Relaxed surfaces of ZrTa2C3 (P-3m1)

Miller indices refer to the conventional cell with roughly a = 3.2 Å, c = 7.9 Å. A slab's termination, or an adsorbate's site, needn't be the most stable one. Unless it was free, the lattice is the bulk crystal's, which may come from another functional.

A (10-12) slab (15 C, 10 Ta and 5 Zr atoms), relaxed in r2SCAN:
30
Lattice="3.2057 0 0 0 9.635 0 0 0 24.1873" pbc="T T F"
C 1.603 1.629 7.542
C 1.603 4.745 7.5
Zr 0 6.47 7.569
C 1.603 8.151 7.551
Ta 0 0.065 7.748
Ta 0 3.198 7.693
C 0 0.029 9.822
C 0 3.178 9.753
C 0 6.537 9.828
Ta 1.603 1.585 9.856
Zr 1.603 4.89 9.868
Ta 1.603 8.086 9.852
Ta 0 9.625 12.025
C 1.603 1.551 12.057
Zr 0 3.235 12.094
C 1.603 4.919 12.13
C 1.603 8.053 12.094
Ta 0 6.481 12.162
Zr 1.603 1.581 14.319
Ta 1.603 4.886 14.332
Ta 1.603 8.02 14.335
C 0 3.293 14.434
C 0 6.442 14.366
C 0 9.569 14.36
Ta 0 6.406 16.439
Ta 0 3.273 16.494
Zr 0 0.001 16.618
C 1.603 4.841 16.645
C 1.603 7.955 16.636
C 1.603 1.726 16.687
